Relaxed structures: C2/c ZrMo2O8(001) on F-43m InSb(110)

2 cells of ZrMo2O8(001) on 3 of InSb(110), with [010] along [1-1-2]; the film is strained by +1.8% and −1.5% in the plane and +0.2% along its normal. The learned potential PET-MAD placed the film on the substrate, for up to three pairs of terminations. DFT then relaxed up to 6 Å on each side of the interface, with the rest of the substrate held and the rest of the film rigid, and the same atoms of each slab alone.

The interface (30 In, 24 Mo, 96 O, 30 Sb and 12 Zr atoms), relaxed in r2SCAN+rVV10:
192
Lattice="4.6157 6.5275 0 -9.2313 6.5275 0 0 0 56" pbc="T T F"
Sb -4.616 5.098 7.464
Sb 0 5.098 7.464
Sb -4.616 11.625 7.464
In -2.311 3.734 8.282
In 2.305 3.734 8.282
In -2.311 10.262 8.282
In -4.609 6.472 9.965
In 0.006 6.472 9.965
In -4.609 13 9.965
Sb -6.917 8.11 10.06
Sb -2.302 8.11 10.06
Sb 2.314 8.11 10.06
In -2.308 3.264 12.334
In 2.308 3.264 12.334
Sb -4.616 4.896 12.334
Sb 0 4.896 12.334
In -2.308 9.791 12.334
Sb -4.616 11.423 12.334
In 0 0 14.642
Sb -2.308 1.632 14.642
In -4.616 6.527 14.642
In 0 6.527 14.642
Sb -6.924 8.159 14.642
Sb -2.308 8.159 14.642
In -2.308 3.264 16.95
In 2.308 3.264 16.95
Sb -4.616 4.896 16.95
Sb 0 4.896 16.95
In -2.308 9.791 16.95
Sb -4.616 11.423 16.95
In 0 0 19.257
Sb -2.308 1.632 19.257
In -4.616 6.527 19.257
In 0 6.527 19.257
Sb -6.924 8.159 19.257
Sb -2.308 8.159 19.257
In -2.308 3.264 21.565
In 2.308 3.264 21.565
Sb -4.616 4.896 21.565
Sb 0 4.896 21.565
In -2.308 9.791 21.565
Sb -4.616 11.423 21.565
In 0 0 23.873
Sb -2.308 1.632 23.873
In -4.616 6.527 23.873
In 0 6.527 23.873
Sb -6.924 8.159 23.873
Sb -2.308 8.159 23.873
In -2.271 3.295 26.13
Sb -4.678 4.731 26.06
Sb 0.057 4.852 26.142
In -6.861 9.783 26.182
In -2.443 9.775 26.215
Sb -4.645 11.493 26.211
In -4.849 6.565 28.118
In 0.111 6.874 28.083
In -0.039 0.409 28.22
Sb -2.448 7.971 28.403
Sb -2.308 1.99 28.561
Sb -6.895 8.351 28.586
O -8.822 6.346 30.307
O -0.294 7.102 30.301
O -5.1 6.041 30.35
O 2.206 6.058 30.568
O 0.608 3.839 30.793
O -1.968 10.321 31.015
O -3.905 3.348 31.115
Mo -1.983 7.387 31.248
O -5.963 9.924 31.235
Mo -5.16 4.546 31.503
Mo 1.927 4.565 31.55
O -2.417 5.781 31.514
Zr 1.215 7.81 31.533
Zr -5.629 7.884 31.545
O -3.624 8.179 31.477
O -1.329 1.748 31.627
Mo -0.024 0.546 31.844
O -7.665 7.845 32.456
O -0.838 8.025 32.552
O -5.593 6.111 32.715
O 1.098 6.056 32.728
O 3.956 5.811 32.798
O 1.746 3.922 33.439
O -5.136 3.961 33.431
O -5.444 8.583 33.566
O 1.448 8.571 33.583
O -1.554 4.273 34.093
O -3.688 10.743 34.089
O -0.324 1.837 34.315
O -2.652 8.281 34.407
Mo -5.747 5.508 34.605
Mo 1.12 5.516 34.598
Zr -7.474 8.718 34.622
Zr -0.573 8.704 34.635
Mo -1.837 2.726 34.682
Mo -4.11 9.236 34.698
O -7.109 6.623 34.839
O -0.237 6.624 34.897
O 2.436 6.368 35.209
O -4.442 6.343 35.254
O 0.947 4.012 35.697
O -1.361 10.539 35.697
O -3.514 2.772 35.835
O -5.822 9.3 35.835
O -1.334 2.932 36.592
O -3.642 9.46 36.592
O 1.133 1.697 36.723
O -1.175 8.224 36.723
O -2.667 5.878 37.221
O -4.975 12.406 37.221
O -6.938 5.63 37.557
O -0.014 5.63 37.557
Mo -3.018 2.986 37.747
Mo -5.326 9.514 37.747
Zr 0.309 3.554 37.79
Mo -8.292 6.746 37.84
Mo -1.368 6.746 37.84
Zr -1.999 10.081 37.79
O -4.51 3.889 38.042
O 2.413 3.889 38.042
O -5.636 7.964 38.333
O 1.288 7.964 38.333
O -1.686 3.688 38.855
O -3.993 10.215 38.855
O 0.302 1.781 38.99
O -2.005 8.309 38.99
O -8.341 6.199 39.752
O -1.418 6.199 39.752
O 0.559 4.29 39.885
O -1.749 10.817 39.885
O -4.726 6.534 40.419
O 2.197 6.534 40.419
O -3.537 4.086 40.698
O -5.845 10.614 40.698
Mo 0.245 1.233 40.904
Zr -1.43 4.424 40.947
Mo -2.063 7.761 40.904
Zr -3.738 10.951 40.947
Mo -5.031 4.982 40.999
Mo 1.893 4.982 40.999
O -1.116 2.341 41.177
O -3.424 8.868 41.177
O -7.702 8.643 41.535
O -0.779 8.643 41.535
O -2.256 6.276 42.016
O -4.563 12.804 42.016
O -6.717 5.037 42.154
O 0.207 5.037 42.154
O -4.537 5.197 42.911
O 2.387 5.197 42.911
O -2.07 3.961 43.042
O -4.378 10.489 43.042
O -6 8.203 43.544
O 0.924 8.203 43.544
O -1.001 1.342 43.826
O -3.309 7.869 43.826
Mo -2.334 2.471 44.133
Mo -6.201 5.218 44.086
Mo 0.723 5.218 44.086
Zr -2.883 5.78 44.084
Zr 4.04 5.781 44.084
Mo -4.642 8.999 44.133
O -7.707 6.1 44.407
O -0.784 6.1 44.407
O 0.449 3.664 44.664
O -1.859 10.192 44.664
O -4.947 5.962 45.227
O 1.976 5.962 45.227
O -2.986 4.037 45.298
O -5.294 10.564 45.298
O -2.319 1.946 46.024
O -4.627 8.473 46.024
O -2.646 6.577 46.072
O 4.278 6.577 46.072
O 1.288 2.196 46.971
O -1.019 8.723 46.971
Mo -2.886 3.533 47.254
Zr -4.548 6.794 47.267
Zr 2.376 6.794 47.267
Mo -8.295 7.107 47.309
Mo -1.372 7.107 47.309
Mo -5.194 10.06 47.254
O -6.61 6.422 47.532
O 0.314 6.422 47.532
O -1.481 4.389 47.65
O -4.168 4.728 47.694
O 2.756 4.728 47.694
O -3.789 10.917 47.65
O -2.871 2.08 48.331
O -5.179 8.608 48.331
O -0.368 0.578 48.532
O -2.676 7.106 48.532

The strained slab of C2/c ZrMo2O8(001) alone (24 Mo, 96 O and 12 Zr atoms), relaxed in r2SCAN+rVV10:
132
Lattice="4.6157 6.5275 0 -9.2313 6.5275 0 0 0 32" pbc="T T F"
O -7.731 7.369 6.848
O -0.808 7.369 6.848
O -5.202 5.889 7.04
O 1.722 5.89 7.04
O -3.918 3.23 7.679
O 0.325 3.603 7.737
O -6.226 9.758 7.679
O -1.983 10.13 7.737
O -1.462 1.54 7.864
O -3.77 8.068 7.864
Mo 0.211 0.842 8.078
Mo -5.186 4.444 8.126
Mo 1.738 4.444 8.126
Mo -2.096 7.37 8.078
Zr -5.83 7.715 8.101
Zr 1.094 7.715 8.101
O -2.476 5.758 8.421
O -4.784 12.286 8.421
O -5.754 6.03 9.344
O 1.169 6.03 9.344
O -7.742 7.899 9.306
O -0.818 7.899 9.306
O -5.073 3.934 10.073
O 1.85 3.934 10.073
O -5.428 8.543 10.137
O 1.496 8.543 10.137
O -1.577 4.305 10.729
O -3.885 10.832 10.729
O -0.359 1.87 10.961
O -2.667 8.397 10.961
Mo -5.731 5.495 11.233
Mo 1.193 5.495 11.233
Mo -1.871 2.747 11.288
Zr -7.5 8.699 11.285
Zr -0.576 8.699 11.285
Mo -4.178 9.274 11.288
O -7.061 6.626 11.55
O -0.138 6.626 11.55
O -4.379 6.309 11.813
O 2.545 6.309 11.813
O 0.932 4.003 12.322
O -1.376 10.53 12.322
O -3.529 2.763 12.46
O -5.837 9.291 12.46
O -1.349 2.923 13.217
O -3.657 9.451 13.217
O 1.118 1.688 13.348
O -1.19 8.215 13.348
O -2.682 5.869 13.846
O -4.99 12.397 13.846
O -6.952 5.621 14.181
O -0.029 5.621 14.181
Mo -3.033 2.978 14.372
Zr 0.294 3.545 14.415
Mo -5.34 9.505 14.372
Zr -2.013 10.072 14.415
Mo -8.306 6.737 14.465
Mo -1.383 6.737 14.465
O -4.525 3.88 14.667
O 2.399 3.88 14.667
O -5.65 7.955 14.958
O 1.273 7.955 14.958
O -1.7 3.679 15.48
O -4.008 10.206 15.48
O 0.288 1.772 15.615
O -2.02 8.3 15.615
O -8.356 6.19 16.377
O -1.433 6.19 16.377
O 0.544 4.281 16.51
O -1.764 10.808 16.51
O -4.741 6.525 17.044
O 2.183 6.525 17.044
O -3.551 4.077 17.323
O -5.859 10.605 17.323
Mo 0.23 1.224 17.529
Mo -2.078 7.752 17.529
Zr -1.445 4.415 17.572
Mo -5.045 4.973 17.624
Mo 1.878 4.973 17.624
Zr -3.753 10.942 17.572
O -1.131 2.332 17.802
O -3.438 8.859 17.802
O -7.717 8.634 18.16
O -0.794 8.634 18.16
O -2.27 6.267 18.641
O -4.578 12.795 18.641
O -6.731 5.028 18.779
O 0.192 5.028 18.779
O -4.551 5.188 19.536
O 2.372 5.188 19.536
O -2.084 3.952 19.667
O -4.392 10.48 19.667
O -6.014 8.194 20.169
O 0.909 8.194 20.169
O -1.016 1.333 20.451
O -3.323 7.86 20.451
Mo -6.215 5.208 20.711
Mo 0.708 5.208 20.711
Zr -2.898 5.771 20.709
Zr 4.026 5.771 20.709
Mo -2.349 2.462 20.758
Mo -4.657 8.99 20.758
O -7.722 6.091 21.032
O -0.799 6.091 21.032
O 0.434 3.655 21.289
O -1.873 10.183 21.289
O -3.001 4.028 21.923
O -4.962 5.953 21.852
O 1.962 5.953 21.852
O -5.308 10.555 21.923
O -2.334 1.937 22.649
O -4.642 8.464 22.649
O -2.661 6.568 22.697
O 4.263 6.568 22.697
O 1.274 2.187 23.596
O -1.034 8.714 23.596
Mo -2.901 3.524 23.879
Zr -4.563 6.785 23.892
Zr 2.361 6.785 23.892
Mo -8.31 7.098 23.934
Mo -1.386 7.098 23.934
Mo -5.209 10.051 23.879
O -6.625 6.413 24.157
O 0.299 6.413 24.157
O -1.496 4.38 24.275
O -4.183 4.719 24.319
O 2.741 4.719 24.319
O -3.804 10.908 24.275
O -2.886 2.071 24.956
O -5.194 8.599 24.956
O -0.383 0.569 25.157
O -2.691 7.097 25.157
